Relaxed crystal structures

PbInTeI (Pmm2), relaxed in r2SCAN+rVV10:
{"group": "Pmm2", "cell": {"a": 4.589, "b": 6.652, "c": 4.832}, "sites": [["Pb", "1a", 0, 0, 0.03], ["Te", "1c", 0.5, 0, 0.4551], ["In", "1d", 0.5, 0.5, 0.4737], ["I", "1b", 0, 0.5, -0.0285]]}

In3Te4I (C2), relaxed in r2SCAN+rVV10:
{"group": "I2", "cell": {"a": 9.727, "b": 6.174, "c": 9.959, "beta": 90.52}, "sites": [["In", "2a", 0, 0, 0], ["In", "4c", 0.2158, 0.0465, 0.4027], ["Te", "4c", 0.0727, 0.2985, 0.2108], ["Te", "4c", 0.2108, 0.7826, 0.8772], ["I", "2b", 0, 0.7653, 0.5]]}

Ga3Te4I (C2), relaxed in r2SCAN+rVV10:
{"group": "I2", "cell": {"a": 9.233, "b": 5.925, "c": 9.569, "beta": 91.39}, "sites": [["Ga", "2a", 0, 0, 0], ["Ga", "4c", 0.2158, 0.0473, 0.3991], ["Te", "4c", 0.0798, 0.2902, 0.2052], ["Te", "4c", 0.2087, 0.7826, 0.8885], ["I", "2b", 0, 0.7842, 0.5]]}

HgIn2Te3I2 (C2), relaxed in r2SCAN+rVV10:
{"group": "I2", "cell": {"a": 9.627, "b": 6.291, "c": 9.961, "beta": 89.64}, "sites": [["Hg", "2a", 0, 0, 0], ["In", "4c", 0.189, -0.0722, 0.3918], ["Te", "4c", 0.0734, 0.238, 0.2226], ["I", "4c", 0.2004, 0.6804, 0.897], ["Te", "2b", 0, 0.6516, 0.5]]}

In2SiTe5 (C2), relaxed in r2SCAN+rVV10:
{"group": "I2", "cell": {"a": 9.338, "b": 6.103, "c": 9.695, "beta": 92.8}, "sites": [["Si", "2a", 0, 0, 0], ["In", "4c", 0.2011, 1.0055, 0.4128], ["Te", "4c", 0.0655, 0.272, 0.1983], ["Te", "4c", 0.1924, 0.7984, 0.8869], ["Te", "2b", 0, 0.716, 0.5]]}

In3Te4Br (C2), relaxed in r2SCAN+rVV10:
{"group": "I2", "cell": {"a": 9.657, "b": 6.056, "c": 9.928, "beta": 89.71}, "sites": [["In", "2a", 0, 0, 0], ["In", "4c", 0.2094, 0.045, 0.4052], ["Te", "4c", 0.0726, 0.3038, 0.2109], ["Te", "4c", 0.2177, 0.7889, 0.8763], ["Br", "2b", 0, 0.7885, 0.5]]}

In3Te4Br (C2), relaxed in rev-vdW-DF2:
{"group": "I2", "cell": {"a": 9.685, "b": 6.061, "c": 9.913, "beta": 89.26}, "sites": [["In", "2a", 0, 0, 0], ["In", "4c", 0.2096, 0.0415, 0.4043], ["Te", "4c", 0.0664, 0.3068, 0.2149], ["Te", "4c", 0.2162, 0.7793, 0.8714], ["Br", "2b", 0, 0.7757, 0.5]]}

In2GaTe4Br (C2), relaxed in r2SCAN+rVV10:
{"group": "I2", "cell": {"a": 9.354, "b": 6.09, "c": 9.82, "beta": 91.11}, "sites": [["Ga", "2a", 0, 0, 0], ["In", "4c", 0.2136, 0.0458, 0.4044], ["Te", "4c", 0.067, 0.2872, 0.2011], ["Te", "4c", 0.2081, 0.807, 0.8821], ["Br", "2b", 0, 0.7923, 0.5]]}

In3Te4Br (Cm), relaxed in r2SCAN+rVV10:
{"group": "Cm", "cell": {"a": 14.473, "b": 4.366, "c": 10.604, "beta": 120.41}, "sites": [["In", "2a", 0.8, 0, 0.2], ["In", "2a", 0.4014, 0, 0.6041], ["In", "2a", 0.2089, 0, 0.7842], ["Br", "2a", 0.6113, 0, 0.1496], ["Te", "2a", 0.4316, 0, 0.3598], ["Te", "2a", 0.1885, 0, 0.5144], ["Te", "2a", 0.016, 0, 0.7896], ["Te", "2a", 0.8343, 0, 0.9613]]}

In3Te4Br (Cc), relaxed in r2SCAN+rVV10:
{"group": "Cc", "cell": {"a": 7.564, "b": 21.575, "c": 7.554, "beta": 109.52}, "sites": [["In", "4a", -0.0238, 0.7557, 0.0025], ["In", "4a", 0.5, 0.9506, 0.5], ["In", "4a", 0.5041, 0.1521, 0.5064], ["Te", "4a", 0.3677, 0.7352, 0.1061], ["Te", "4a", 0.3165, 0.9494, 0.1063], ["Te", "4a", 0.3182, 0.1488, 0.1108], ["Te", "4a", 0.883, 0.1381, 0.6481], ["Br", "4a", 0.8504, 0.9516, 0.6132]]}

In3Te4Br (Pna21), relaxed in r2SCAN+rVV10:
{"group": "Pna2_1", "cell": {"a": 8.682, "b": 21.592, "c": 6.194}, "sites": [["In", "4a", 0.6166, 0.7554, -0.0188], ["In", "4a", 0.1065, 0.9499, 0], ["In", "4a", 0.1466, 0.1505, 0.0031], ["Te", "4a", 0.8651, 0.7365, 0.2712], ["Te", "4a", 0.8231, 0.9518, 0.2163], ["Te", "4a", 0.856, 0.1499, 0.2117], ["Te", "4a", 0.4017, 0.1356, 0.257], ["Br", "4a", 0.3378, 0.9469, 0.2487]]}
